LiBaInBi2 (I-4m2)

This crystal was derived from LiBaAlBi2 (I-4m2; itself a constructed crystal) by replacing Al by In.

r2SCAN: meta-GGA DFT (VASP), gave the structure
PBEsol: plane-wave DFT (VASP), relaxed for itself
PET-OMat-S: machine-learned potential, relaxed for itself

Computing times, on virtual CPUs of a shared Intel Xeon server
Method | k-points | One run
r2SCAN (VASP) | 9×9×9 | not given
r2SCAN (GPAW) | 9×9×9 | 5 min on 8 CPUs
PBEsol (VASP) | 9×9×9 | not given
r2SCAN+D3(BJ) (VASP) | 9×9×9 | not given
mTASK (VASP) | 9×9×9 | not given
HSE06 (VASP) | 8×8×8 | not given
PET-OMat-S | n/a | under 1 s on 1 CPU
One run is the wall time to compute the 5-atom cell from scratch, at fixed geometry with those k-points, plus any analysis of its bands, orbitals and charges, which differs between methods. HSE06 (VASP) takes its exact exchange from every second k-point along each axis.

The density of states is a broadened average over interpolated bands, and can be 20% or more from the value at the Fermi level itself.

data_LiBaInBi2
_symmetry_space_group_name_H-M 'I-4m2'
_symmetry_Int_Tables_number 119
_cell_length_a 4.651
_cell_length_b 4.651
_cell_length_c 14.838
_cell_angle_alpha 90
_cell_angle_beta 90
_cell_angle_gamma 90
loop_
_atom_site_label
_atom_site_fract_x
_atom_site_fract_y
_atom_site_fract_z
Li1 0 0 0
In1 0 0 0.5
Ba1 0 0.5 0.25
Bi1 0.5 0 0.1265

Method | Formation energy (eV/atom) | Volume per atom (Å³) | Bulk modulus (GPa) | Density of states at E_F (states/eV per atom)
r2SCAN | −0.725 | 32.09 | n/a | 0.03
PBEsol | −0.599 | 30.96 | n/a | 0.13
PET-OMat-S | −0.547 | 33.23 | 31 | n/a

It has no band gap in r2SCAN.

At 0 K, PET-OMat-S finds no imaginary vibration in a supercell of 40 atoms.